Relaxed structures from a DFT study of interstitial H near the interface of amorphous HfO2 on amorphous SiO2

They can include metastable forms and reference structures, such as a clean host or a free molecule. Learned potentials proposed many of the starting structures, and made any amorphous part.

A periodic cell (HHf80O300Si70, charge +1), relaxed in HSE06:
451
Lattice="11 11 0 -11 11 0 0 0 24.3671" pbc="T T T"
O 6.984 14.725 0.044
Hf -2.965 7.363 0.146
O -3.968 14.696 0.079
Hf -7.676 10.801 0.214
Hf 3.334 10.783 0.217
Si -3.018 13.378 0.19
Si 7.913 13.418 0.214
Hf -2.943 18.364 0.162
O 0.628 19.9 0.4
O 1.206 3.261 0.528
O 0.827 8.758 0.592
O 1.196 14.277 0.561
Hf -6.696 7.636 0.886
Hf 4.341 7.622 0.897
O -3.992 12.269 0.93
O 6.947 12.303 0.931
O -1.735 2.826 1.05
Hf -0.426 4.636 1.136
O -9.406 11.335 1.141
O -1.708 13.812 1.083
O -4.784 8.007 1.203
O 6.259 8.039 1.21
Hf -0.406 15.627 1.155
O 1.666 11.272 1.276
O -1.986 8.717 1.404
Hf -0.165 10.433 1.399
O -1.974 19.735 1.424
O -2.282 5.832 1.498
Hf -3.741 10.092 1.481
Hf 7.229 10.083 1.485
O -2.271 16.856 1.521
Hf -0.172 21.432 1.476
O -7.603 9.31 1.878
O 3.488 9.31 1.854
O 8.982 11.198 1.85
O -7.037 11.9 1.861
O 3.989 11.917 1.871
O -2.003 11.146 1.974
Hf -8.781 13.114 2.06
Hf 2.226 13.112 2.065
O 0.653 5.849 2.277
O 0.66 16.873 2.288
O 3.444 6.722 2.461
O -6.874 14.388 2.521
O 4.151 14.402 2.536
O 3.448 17.723 2.472
Hf -5.364 12.969 2.695
Hf 5.63 12.973 2.711
O 0.11 1.285 2.867
O -5.173 10.808 2.925
O 5.825 10.805 2.932
O 0.143 12.359 2.881
O 0.187 9.132 2.998
O -3.641 14.015 2.985
O 7.363 14.029 2.963
O 0.219 20.134 2.964
Hf -1.781 1.892 3.094
Hf -1.769 12.878 3.102
O -1.192 4.105 3.211
Hf -3.094 4.979 3.243
Hf 1.616 7.626 3.208
O -1.185 15.123 3.224
Hf -3.098 15.964 3.236
O -3.48 9.131 3.295
O 7.542 9.152 3.305
Hf 1.665 18.613 3.272
O 1.441 3.4 3.396
Hf -1.675 8.293 3.411
O 1.478 14.442 3.405
Hf -1.682 19.262 3.414
Hf -7.265 10.468 3.509
Hf 3.711 10.466 3.493
O -5.012 16.519 3.634
Hf 4.023 5.114 3.677
O -5.009 5.514 3.657
Hf 4.029 16.106 3.69
O -8.503 11.984 3.882
O 2.534 12.022 3.912
Hf 0.386 4.972 4.318
O -2.642 6.677 4.344
O 8.2 11.58 4.323
Hf 0.388 15.98 4.325
O -2.655 17.676 4.339
O -0.082 7.095 4.384
O 2.746 8.762 4.435
O -2.824 11.589 4.362
O -0.073 18.109 4.402
O -8.235 8.772 4.478
O 2.193 5.965 4.564
O -5.701 12.694 4.612
O 5.351 12.694 4.641
O 2.2 16.982 4.587
Hf 6.655 10.107 4.848
Hf -4.319 10.089 4.856
Hf 1.12 1.954 5.012
Hf 1.12 12.97 5.002
O -0.992 2.314 5.151
O -6.304 10.17 5.219
O 4.668 10.175 5.207
O -0.999 13.32 5.159
O 3.885 3.898 5.313
O -1.729 9.092 5.307
O 3.887 14.898 5.323
O -1.701 20.087 5.298
O -3.329 4.431 5.441
O 6.143 8.182 5.445
O -3.341 15.44 5.435
O -4.843 8.168 5.474
O 4.481 6.297 5.563
O 4.482 17.297 5.579
Hf -4.449 6.221 5.734
O -10.707 11.154 5.71
O 0.286 11.164 5.701
Hf -4.45 17.237 5.713
O 1.282 3.87 5.803
O 1.283 14.882 5.813
O -0.807 5.293 6.008
O -0.814 16.301 6.013
Hf 4.112 8.375 6.126
Hf -1.799 11.342 6.08
Hf 9.206 11.33 6.066
Hf -1.164 7.295 6.202
Hf -6.867 8.376 6.15
Hf -1.157 18.301 6.219
Hf 4.45 13.211 6.349
Hf -6.549 13.219 6.351
Hf -1.888 3.613 6.584
Hf 2.753 5.154 6.578
O -8.569 12.649 6.614
O 2.426 12.653 6.616
Hf -1.899 14.617 6.576
Hf 2.76 16.155 6.595
O -3.698 10.658 6.694
O 7.303 10.663 6.671
O -2.924 6.789 7.071
O 0.461 8.039 7.119
O -2.62 12.839 7.147
O 8.387 12.831 7.134
O -2.936 17.805 7.064
O 0.471 19.037 7.127
O 2.771 9.713 7.341
Hf 0.819 10.078 7.251
Hf 0.82 21.075 7.273
O 3.149 7.02 7.433
O -8.228 9.712 7.361
O -6.113 11.574 7.536
O 4.895 11.566 7.526
O 3.17 18.018 7.462
O -5.075 13.895 7.588
O 5.923 13.891 7.586
O -1.198 10.323 7.768
O 9.797 10.329 7.766
O 3.434 3.688 7.927
O 5.077 8.744 7.882
O -5.916 8.755 7.902
O 3.433 14.691 7.934
O 0.017 3.059 8.003
O 1.263 5.504 8.022
O 0.01 14.061 7.998
O 1.263 16.516 8.028
O -5.142 5.777 8.054
O -5.152 16.78 8.059
Hf -4.231 11.984 8.228
Hf 6.772 11.99 8.223
Hf 1.837 2.255 8.511
O -2.184 4.257 8.482
Hf 1.829 13.251 8.506
O -2.186 15.27 8.468
O -10.119 11.483 8.707
O 0.886 11.471 8.698
Hf 1.675 7.411 8.782
Hf 1.685 18.418 8.796
Hf 4.032 10.338 8.934
Hf -3.191 6.044 8.961
Hf -6.967 10.34 8.952
Hf -3.197 17.045 8.951
Hf -0.163 4.635 9.245
Hf -5.875 15.012 9.239
Hf 5.125 15.011 9.238
Hf -0.17 15.641 9.232
O -1.189 6.497 9.258
Hf -6.09 7.37 9.337
Hf 4.91 7.371 9.329
O -1.2 17.504 9.263
O -7.669 12.274 9.508
O 3.334 12.274 9.491
O 3.193 8.48 9.649
O 0.433 8.939 9.575
O -4.901 10.456 9.588
O 6.104 10.45 9.574
O -2.566 12.127 9.641
O 8.436 12.139 9.635
O 0.435 19.954 9.562
O -7.803 8.485 9.668
Hf -0.909 10.815 9.74
Hf 10.085 10.834 9.742
O -4.061 7.608 9.799
O 6.938 7.606 9.804
O 3.821 5.779 9.922
O 3.827 16.779 9.925
O -5.028 13.213 10.042
O 5.978 13.213 10.035
O -4.117 4.635 10.183
O -4.115 15.631 10.179
O 1.397 3.54 10.284
O 1.391 14.547 10.265
O 1.09 6.266 10.484
O 1.089 17.287 10.498
O 9.067 9.285 10.643
Hf -3.024 13.91 10.58
Hf 7.983 13.921 10.578
O -1.926 9.272 10.657
O -1.148 3.704 10.894
Hf -0.581 7.675 10.893
O -1.16 14.709 10.878
Hf -0.579 18.698 10.892
Hf -3.939 9.356 10.989
Hf 7.056 9.361 10.987
O -7.004 14.638 11.008
O 3.993 14.635 10.999
O -0.173 11.921 11.144
O -0.184 0.923 11.164
O 3.901 10.581 11.24
O -5.869 8.336 11.283
O 5.127 8.336 11.278
O -7.102 10.581 11.265
Hf 2.613 5.077 11.448
Hf -6.808 12.666 11.395
Hf 4.185 12.665 11.383
Hf 2.61 16.07 11.453
Hf 0.286 2.63 11.916
O -2.034 6.625 11.86
Hf 0.273 13.636 11.887
O -2.008 17.666 11.905
Si -6.811 9.302 12.206
Si 4.178 9.306 12.189
O -3.65 10.886 12.16
O 7.343 10.893 12.161
O 2.367 12.891 12.337
O -8.624 12.894 12.361
O -3.146 13.43 12.437
O 7.852 13.439 12.433
O 0.366 7.826 12.582
O 0.36 18.953 12.573
O -5.561 12.556 12.895
O 5.43 12.564 12.885
O 1.051 15.369 12.95
O 1.015 4.361 13.009
O 3.502 5.923 12.997
O -3.726 8.193 12.954
O 7.266 8.218 12.977
O -8.055 8.698 13.035
O 2.909 8.714 12.985
Si -3.998 12.181 13.043
Si 6.993 12.194 13.037
O 3.502 16.892 13.017
Si -2.609 7.02 13.291
Si -2.588 18.08 13.328
O -5.768 9.73 13.405
O 5.21 9.741 13.395
O 0.337 1.936 13.802
Si 1.828 12.435 13.833
O 0.319 12.965 13.774
O 1.882 10.857 13.947
Si -9.147 12.428 13.86
O -9.044 10.854 13.994
O -3.299 5.817 14.11
Si 0.052 7.58 14.133
Si -4.813 8.655 14.129
Si 6.173 8.69 14.143
Si 0.069 18.641 14.118
O -1.332 15.184 14.232
O -3.263 16.887 14.169
O -1.554 7.752 14.281
Si 2.258 9.367 14.336
O -1.532 18.829 14.307
O -1.347 4.171 14.386
Si 4.335 6.065 14.367
O -5.611 7.294 14.385
O 5.369 7.334 14.43
Si -8.686 9.36 14.389
Si 0.261 15.587 14.4
Si 4.346 17.034 14.38
Si 0.254 4.563 14.48
O -3.56 11.909 14.572
O 7.418 11.937 14.573
O -5.906 15.645 14.584
O 5.06 15.594 14.628
O 0.441 17.168 14.617
O 0.436 6.143 14.72
O 0.943 8.657 14.924
O -8.181 13.123 14.927
O 2.793 13.121 14.904
O 0.988 19.655 14.959
Si -2.564 15.777 15.126
Si -2.629 4.794 15.182
O -3.926 9.364 15.275
O 7.069 9.411 15.281
O 3.351 9.357 15.514
O -7.608 9.344 15.589
O 3.472 6.296 15.736
Si -3.363 10.843 15.743
Si 7.718 10.869 15.718
O -3.75 14.835 15.727
O -3.79 3.812 15.775
O 0.722 14.918 15.794
O 3.541 17.327 15.773
O 0.737 3.887 15.868
Si -5.363 14.944 15.944
Si 5.591 14.881 15.99
O 9.29 10.949 16.142
O -6.003 13.486 16.243
O -1.836 10.913 16.295
O 4.928 13.426 16.288
O -2.026 5.61 16.439
Si -7.534 13.009 16.398
Si 3.371 12.993 16.403
O -1.819 16.431 16.399
O 0.26 12.481 16.827
O 0.395 1.418 16.858
Si 3.377 9.96 17.005
O -4.27 11.245 17.01
O -7.745 11.536 16.989
O 3.045 11.523 16.961
Si 0.967 2.934 17.146
Si -7.617 9.948 17.082
O 6.994 11.274 17.095
Si 0.872 13.982 17.097
Si 4.178 6.196 17.197
O -5.911 15.846 17.194
O 5.048 15.772 17.247
Si 4.312 17.224 17.204
O 2.568 2.931 17.382
O -5.437 7.237 17.385
Si 10.063 11.649 17.39
O 2.471 13.939 17.364
O 5.237 7.378 17.507
O 4.857 9.896 17.537
Si -1.014 11.693 17.46
O -6.23 9.677 17.803
Si -2.009 5.747 18.037
O 2.448 9.069 17.969
O -8.677 9.158 18.011
Si -2.091 16.728 17.952
O -3.441 17.535 18.079
O -1.77 1.783 18.224
Si -4.839 10.334 18.191
Si 6.218 10.368 18.155
O -1.882 12.84 18.237
O 3.055 6.442 18.34
O 0.129 14.506 18.447
O 3.25 17.621 18.354
O 0.255 3.406 18.531
O -0.674 6.518 18.503
O -3.912 9.053 18.533
O 10.362 10.512 18.51
O -0.879 17.604 18.526
O -3.231 6.573 18.601
Si -4.473 7.537 18.646
Si 6.429 7.507 18.585
O 7.01 9.017 18.563
O -0.601 10.641 18.622
O -2.183 4.303 18.724
O -2.309 15.369 18.784
Si 2.645 7.867 19.038
Si -1.24 3.065 19.068
Si -1.333 14.129 19.06
Si 2.603 18.942 19.056
O 5.97 11.244 19.471
O -5.018 11.252 19.485
O 1.223 18.513 19.697
O 1.273 7.652 19.8
Si -0.266 7.246 19.883
Si -0.325 18.226 19.892
Si 9.906 10.213 20.03
O 5.98 7.084 20.086
O -5.183 7.239 20.067
O 3.737 8.359 20.145
Si -1.092 10.216 20.109
O -1.094 8.606 20.189
O -7.452 8.468 20.278
O -1.056 19.627 20.274
O -2.575 10.76 20.438
O 8.44 10.772 20.396
O -1.333 2.828 20.691
Si -3.983 11.497 20.68
Si 7.016 11.487 20.651
O -1.343 13.874 20.673
O -3.807 13.082 20.819
O 7.192 13.073 20.802
O 10.939 10.998 21.027
O -0.493 6.197 21.105
Si 4.781 7.542 21.075
Si -6.351 7.612 21.106
O -0.535 17.171 21.107
O -0.098 10.887 21.201
Si -2.659 2.833 21.624
Si -2.651 13.85 21.636
O 3.965 6.289 21.681
O 3.883 17.305 21.671
O -3.192 4.297 22.002
O -4.683 10.935 22.012
O 6.359 10.939 22.004
O -3.187 15.322 22.01
O 5.439 8.478 22.244
O -5.66 8.49 22.303
Si -10.466 11.425 22.439
O 1.076 1.945 22.487
Si 0.433 11.344 22.646
O 0.998 12.88 22.592
O 5.184 15.272 22.617
O 1.023 18.523 22.604
Si -0.334 6.605 22.665
O 1.029 7.534 22.656
O -5.783 15.241 22.665
Si -0.347 17.592 22.66
O 2.615 4.163 22.771
O 2.584 15.133 22.78
Si 3.853 16.177 22.843
Si 3.906 5.173 22.861
O -9.3 10.333 22.852
Si -4.88 9.719 23.015
Si 6.157 9.716 23.002
O 1.739 10.303 22.967
Si -4.333 4.659 23.107
O 8.51 13.018 23.073
O -2.464 13.053 23.053
O -1.584 18.467 23.144
O -1.582 7.462 23.152
Si -4.298 15.636 23.152
Si 2.018 2.846 23.487
O -4.208 6.182 23.515
H 9.622 11.776 23.482
Si 1.969 13.818 23.508
Si 1.533 19.747 23.484
Si 1.597 8.707 23.568
O -4.2 17.162 23.579
O -0.234 5.352 23.695
O 10.416 11.223 23.652
O -0.229 16.363 23.714
O 3.196 8.639 23.85
O -3.51 9.335 23.787
O 7.53 9.36 23.787
O -7.896 8.686 23.872
O -0.533 11.056 23.875
O -7.863 12.819 24.048
O 3.1 12.821 24.105
O 3.923 16.971 24.243
O 3.956 5.95 24.265
O -5.74 10.265 24.295
O 5.288 10.267 24.271

A periodic cell (HHf80O300Si70, net moment 1 μB), relaxed in HSE06:
451
Lattice="11 11 0 -11 11 0 0 0 24.3671" pbc="T T T"
Hf -3.008 7.419 0.126
O -3.856 14.791 0.111
Hf -7.65 10.846 0.162
Hf 3.329 10.786 0.154
Si -3.003 13.402 0.187
Si 7.902 13.456 0.155
Hf -3.008 18.437 0.176
O 1.429 14.162 0.523
O 1.087 3.391 0.612
O 0.805 8.792 0.581
Hf -6.769 7.618 0.92
Hf 4.304 7.658 0.914
O -4.006 12.335 0.923
O 6.896 12.365 0.878
O -1.795 2.912 1.049
Hf -0.494 4.71 1.144
O -4.814 8.064 1.131
O -1.657 13.748 1.067
O 1.886 18.562 1.111
O 6.204 8.105 1.173
O 1.655 11.345 1.161
Hf -0.155 15.301 1.194
O -1.944 19.934 1.241
O -9.327 11.058 1.264
Hf -0.303 21.522 1.348
O -2 8.75 1.392
Hf 7.204 10.165 1.399
Hf -0.189 10.472 1.391
O -2.332 5.911 1.533
Hf -3.796 10.12 1.466
O -7.305 9.42 1.771
O 8.891 11.305 1.839
O 3.982 11.915 1.844
O 3.441 9.323 1.873
O -7.061 12.007 1.875
O -2.413 17.375 1.902
O -2.045 11.155 1.968
Hf -8.933 13.015 2.015
Hf 2.247 13.039 2.155
O 0.639 5.885 2.297
O 0.697 16.659 2.321
O 3.437 6.751 2.488
O 0.062 1.3 2.601
O 4.12 14.38 2.552
O -6.768 14.514 2.562
O 3.671 17.72 2.615
Hf -5.386 13.032 2.702
Hf 5.632 12.983 2.692
O 0.151 19.988 2.678
O 0.109 12.298 2.846
O 5.85 10.815 2.914
O -5.167 10.867 2.924
O 0.176 9.157 2.987
O 7.348 14.049 2.982
O -3.626 14.05 2.99
Hf -1.806 1.949 3.061
Hf -1.816 12.867 3.114
Hf 1.633 18.525 3.125
O -1.203 4.14 3.215
Hf 1.612 7.658 3.228
O 7.555 9.111 3.169
O -1.213 15.112 3.164
Hf -1.725 19.107 3.17
Hf -3.092 5.012 3.262
O -3.51 9.134 3.28
Hf -3.098 16.013 3.35
O 1.406 3.351 3.426
Hf -1.694 8.308 3.386
Hf -7.294 10.483 3.446
O 1.392 14.361 3.404
Hf 3.762 10.455 3.503
Hf 4.047 5.158 3.701
O -4.984 5.488 3.727
Hf 4.058 16.092 3.729
O -4.997 16.565 3.724
O -8.569 11.979 3.873
O 2.507 11.952 3.939
Hf 0.404 4.978 4.314
O -8.264 8.769 4.339
O 8.189 11.605 4.292
Hf 0.366 15.948 4.337
O -0.129 18.062 4.287
O -2.64 6.698 4.368
O -0.086 7.122 4.385
O -2.845 11.588 4.372
O 2.761 8.784 4.464
O -2.684 17.687 4.508
O 2.188 5.984 4.585
O -5.697 12.723 4.632
O 5.279 12.695 4.609
O 2.184 16.913 4.586
Hf 6.751 10.016 4.788
Hf -4.36 10.096 4.829
Hf 1.096 12.933 5.037
Hf 1.166 1.988 5.061
O -0.958 2.311 5.102
O -1.003 13.312 5.149
O 4.757 10.14 5.186
O -6.345 10.168 5.174
O -1.767 20.098 5.168
O 3.896 3.926 5.346
O -1.738 9.108 5.296
O -4.882 8.163 5.442
O 3.867 14.867 5.363
O -3.312 4.441 5.475
O 6.17 8.152 5.479
O -3.339 15.417 5.488
O 4.466 6.326 5.612
O 4.472 17.268 5.601
O 0.269 11.142 5.72
O -10.7 11.155 5.665
O 1.297 3.899 5.829
Hf -4.458 6.228 5.758
O 1.264 14.834 5.827
Hf -4.455 17.221 5.811
O -0.798 5.302 6
Hf 9.215 11.322 6.001
O -0.828 16.295 6.012
Hf -6.92 8.365 6.068
Hf 4.134 8.387 6.143
Hf -1.818 11.298 6.081
Hf -1.239 18.335 6.092
Hf -1.169 7.305 6.184
Hf -6.529 13.242 6.355
Hf 4.443 13.186 6.351
Hf -1.863 3.606 6.57
Hf 2.764 5.173 6.596
O 7.312 10.652 6.631
O 2.418 12.619 6.633
O -8.545 12.662 6.629
Hf -1.872 14.599 6.608
Hf 2.735 16.136 6.586
O -3.719 10.637 6.686
O -2.922 6.811 7.08
O 0.459 8.037 7.128
O -2.616 12.814 7.149
O 8.405 12.819 7.093
O -2.915 17.816 7.13
O 0.419 19.024 7.07
Hf 0.799 21.05 7.213
O -8.247 9.703 7.307
Hf 0.821 10.071 7.274
O 2.776 9.712 7.361
O 3.114 18.02 7.412
O 3.167 7.028 7.485
O 4.896 11.54 7.529
O -6.117 11.569 7.52
O -5.062 13.888 7.611
O 5.926 13.86 7.586
O 9.787 10.319 7.72
O -5.953 8.731 7.845
O -1.205 10.302 7.782
O 5.088 8.741 7.908
O 0.027 3.051 7.997
O 3.434 3.695 7.954
O 1.261 5.512 8.039
O -5.139 5.765 8.038
O 0.001 14.046 8.018
O 3.423 14.671 7.951
O 1.248 16.494 8.042
O -5.145 16.771 8.066
Hf -4.235 11.961 8.219
Hf 6.792 11.953 8.178
Hf 1.839 2.241 8.523
O -2.174 4.252 8.464
Hf 1.833 13.243 8.518
O -2.191 15.246 8.5
O -10.117 11.459 8.658
O 0.874 11.467 8.719
Hf 1.645 18.412 8.749
Hf 1.672 7.412 8.796
Hf -6.987 10.318 8.902
Hf -3.188 6.034 8.953
Hf 4.04 10.334 8.952
Hf -3.185 17.037 8.986
Hf -0.163 4.626 9.242
Hf 5.124 14.993 9.232
O -1.191 6.484 9.273
Hf -6.103 7.364 9.297
Hf 4.9 7.364 9.345
Hf -5.877 14.998 9.254
Hf -0.172 15.629 9.259
O -1.207 17.465 9.351
O -7.675 12.248 9.501
O 3.333 12.268 9.507
O 0.411 19.944 9.536
O -7.825 8.469 9.626
O 0.428 8.936 9.59
O -4.923 10.424 9.563
O 6.121 10.444 9.571
O -2.577 12.106 9.641
O 8.435 12.125 9.603
O 3.191 8.483 9.677
Hf 10.092 10.812 9.695
O -4.077 7.596 9.78
O 6.927 7.585 9.835
Hf -0.919 10.803 9.752
O 3.828 5.767 9.948
O 3.842 16.763 9.909
O -5.037 13.191 10.052
O 5.969 13.202 10.051
O -4.11 4.616 10.166
O -4.122 15.616 10.199
O 1.393 3.53 10.287
O 1.395 14.543 10.279
O 1.091 6.259 10.497
O 1.108 17.302 10.504
O 9.069 9.279 10.633
Hf -3.022 13.898 10.568
Hf 7.979 13.896 10.56
O -1.938 9.253 10.66
O -1.152 3.684 10.883
Hf -0.585 7.663 10.899
O -1.158 14.689 10.9
Hf -0.567 18.703 10.912
Hf -3.957 9.336 10.971
Hf 7.061 9.355 10.984
O -7.013 14.614 11.009
O 3.995 14.632 11.006
O -0.172 0.913 11.111
O -0.19 11.908 11.165
O -5.889 8.316 11.264
O 5.128 8.339 11.296
O -7.121 10.559 11.259
O 3.917 10.588 11.257
Hf 2.607 5.058 11.448
Hf -6.806 12.638 11.382
Hf 4.21 12.668 11.396
Hf 2.615 16.077 11.44
Hf 0.277 2.605 11.907
O -2.034 6.602 11.857
Hf 0.283 13.622 11.896
O -1.977 17.679 11.965
O -3.669 10.875 12.133
Si -6.818 9.283 12.196
Si 4.181 9.31 12.205
O 7.339 10.883 12.161
O -8.626 12.888 12.351
O 2.376 12.879 12.352
O -3.158 13.421 12.424
O 7.875 13.42 12.423
O 0.363 7.811 12.59
O 0.367 19.01 12.588
O -3.735 8.172 12.936
O -5.573 12.537 12.896
O 5.452 12.57 12.908
O 1.04 15.376 12.946
O 0.986 4.337 13.015
O 3.493 5.904 13
O 7.267 8.225 12.994
O 2.907 8.72 12.997
Si -4.007 12.17 13.021
Si 7.014 12.186 13.043
O 3.494 16.885 13.02
O -8.044 8.672 13.05
Si -2.618 7.001 13.282
O -5.768 9.713 13.39
O 5.204 9.747 13.417
Si -2.572 18.114 13.374
O 0.333 1.885 13.787
Si 1.829 12.429 13.845
O 0.324 12.969 13.786
Si -9.138 12.419 13.85
O -8.985 10.85 13.995
O 1.86 10.851 13.97
O -3.32 5.8 14.091
Si 0.045 7.562 14.14
Si -4.814 8.638 14.114
Si 0.074 18.681 14.128
Si 6.167 8.69 14.153
O -3.24 16.937 14.245
O -1.564 7.731 14.277
Si 2.251 9.361 14.35
O -1.336 15.203 14.267
O -1.521 18.89 14.338
O -1.372 4.16 14.409
Si 4.332 6.059 14.364
O -5.616 7.282 14.386
O 5.355 7.335 14.425
Si -8.66 9.352 14.401
Si 0.26 15.611 14.394
Si 4.33 17.031 14.386
Si 0.232 4.546 14.484
O -3.547 11.897 14.543
O 7.477 11.915 14.568
O 5.033 15.588 14.648
O -5.887 15.652 14.589
O 0.431 17.195 14.599
O 0.423 6.124 14.731
O 0.94 8.636 14.932
O -8.186 13.134 14.92
O 2.795 13.111 14.919
O 1.005 19.672 14.981
Si -2.658 4.796 15.186
O -3.914 9.346 15.249
Si -2.544 15.809 15.182
O 7.062 9.399 15.299
O 3.345 9.363 15.529
O -7.592 9.324 15.612
O 3.459 6.286 15.727
Si -3.374 10.833 15.716
Si 7.727 10.852 15.733
O -3.816 3.818 15.79
O -3.738 14.867 15.772
O 0.747 14.954 15.786
O 3.524 17.338 15.778
O 0.721 3.847 15.857
Si 5.566 14.887 16.014
Si -5.357 14.957 15.957
O 9.287 10.893 16.21
O -6.004 13.5 16.24
O -1.861 10.922 16.302
O 4.911 13.43 16.323
O -2.078 5.652 16.427
Si -7.534 13.013 16.388
Si 3.355 12.992 16.425
O -1.774 16.443 16.455
O 0.232 12.52 16.795
O 0.393 1.381 16.888
O -4.331 11.234 16.943
Si 3.359 9.961 17.023
O -7.734 11.533 16.971
O 3.018 11.524 16.983
Si 0.955 2.908 17.144
Si -7.632 9.947 17.098
O 6.956 11.287 17.073
Si 0.858 14.01 17.086
Si 4.158 6.198 17.191
O -5.924 15.853 17.202
Si 4.297 17.247 17.209
O 5.019 15.787 17.264
O 2.558 2.919 17.379
O -5.44 7.247 17.366
Si 10.066 11.614 17.446
Si -1.024 11.717 17.444
O 2.451 13.944 17.377
O 5.207 7.391 17.495
O 4.828 9.908 17.584
O -6.263 9.67 17.853
Si -2.047 5.756 18.028
O 2.419 9.06 17.967
O -8.715 9.176 18.024
Si -2.102 16.751 18
O -3.471 17.537 18.043
Si -4.858 10.346 18.159
Si 6.211 10.382 18.156
O 9.219 12.769 18.23
O -1.893 12.856 18.233
O 3.027 6.432 18.325
O 0.106 14.536 18.431
O 3.246 17.666 18.365
O 0.238 3.41 18.511
O -0.706 6.519 18.489
O 7.006 9.023 18.538
O -3.912 9.075 18.489
O -3.259 6.577 18.628
Si 6.411 7.519 18.563
Si -4.487 7.565 18.633
O 10.374 10.512 18.601
O -0.569 10.669 18.592
O -2.21 4.294 18.67
O -0.94 17.639 18.652
O -2.336 15.382 18.811
Si -1.258 3.071 19.05
Si 2.613 7.851 19.029
Si -1.347 14.146 19.061
Si 2.575 18.968 19.08
O -5.01 11.311 19.419
O 5.999 11.26 19.47
O 1.243 7.634 19.789
O 1.218 18.505 19.754
Si -0.302 7.254 19.867
O -5.222 7.318 20.045
Si -0.33 18.234 20.011
O 5.968 7.094 20.065
O 3.703 8.332 20.136
O -1.112 8.63 20.141
Si -1.088 10.238 20.068
Si 9.936 10.24 20.14
O -7.497 8.534 20.304
O -2.568 10.802 20.354
O -1.014 19.651 20.415
O 8.448 10.776 20.454
Si -3.97 11.536 20.613
O -1.328 2.865 20.665
Si 7.03 11.521 20.662
O -1.34 13.896 20.674
O -3.801 13.12 20.774
O 7.211 13.105 20.766
O -0.023 0.042 21.109
O -0.547 6.227 21.098
Si 4.766 7.535 21.059
Si -6.374 7.671 21.11
O -0.116 10.902 21.179
O -0.499 17.142 21.203
Si -2.65 2.871 21.609
Si -2.662 13.88 21.622
O 3.867 17.343 21.632
O 3.997 6.267 21.688
O -3.182 4.35 21.939
O -4.661 10.948 21.927
H -8.691 10.22 21.991
O 6.314 10.988 21.991
O -3.215 15.348 21.985
O 5.398 8.511 22.201
O -5.672 8.544 22.295
Si 0.537 0.579 22.519
O 5.207 15.316 22.528
O 0.852 2.176 22.581
O 1.008 7.534 22.65
O -8.88 10.947 22.596
Si 0.418 11.343 22.628
O 1.003 12.873 22.567
Si -0.385 6.648 22.656
O 2.628 15.105 22.714
O 2.585 4.229 22.827
O -5.784 15.23 22.752
Si 3.868 16.193 22.788
Si -0.349 17.38 22.801
Si 3.91 5.187 22.901
O 1.708 10.287 22.927
Si -4.318 4.7 23.049
Si 6.124 9.74 22.956
Si -4.871 9.779 22.981
O -2.495 13.078 23.035
O 8.496 13.08 23.038
O 1.082 18.165 22.961
O -1.606 7.543 23.133
Si -4.284 15.666 23.167
O -1.515 18.327 23.303
Si 2.117 13.724 23.394
O -4.195 6.223 23.457
Si 1.866 2.987 23.565
Si 1.569 8.713 23.558
O -4.197 17.2 23.56
O -0.306 5.401 23.691
O -7.951 8.848 23.736
O 7.503 9.353 23.702
O 3.173 8.651 23.841
O -3.509 9.39 23.759
O 10.698 11.054 23.766
O 3.276 12.679 23.778
O -0.368 16.078 23.786
O -0.557 11.078 23.855
Si 1.566 19.229 24.064
O -5.7 10.43 24.216
O -8.095 12.935 24.237
O 3.928 16.971 24.189
O 3.96 5.986 24.286
O 5.291 10.277 24.259
O 6.971 14.775 24.362
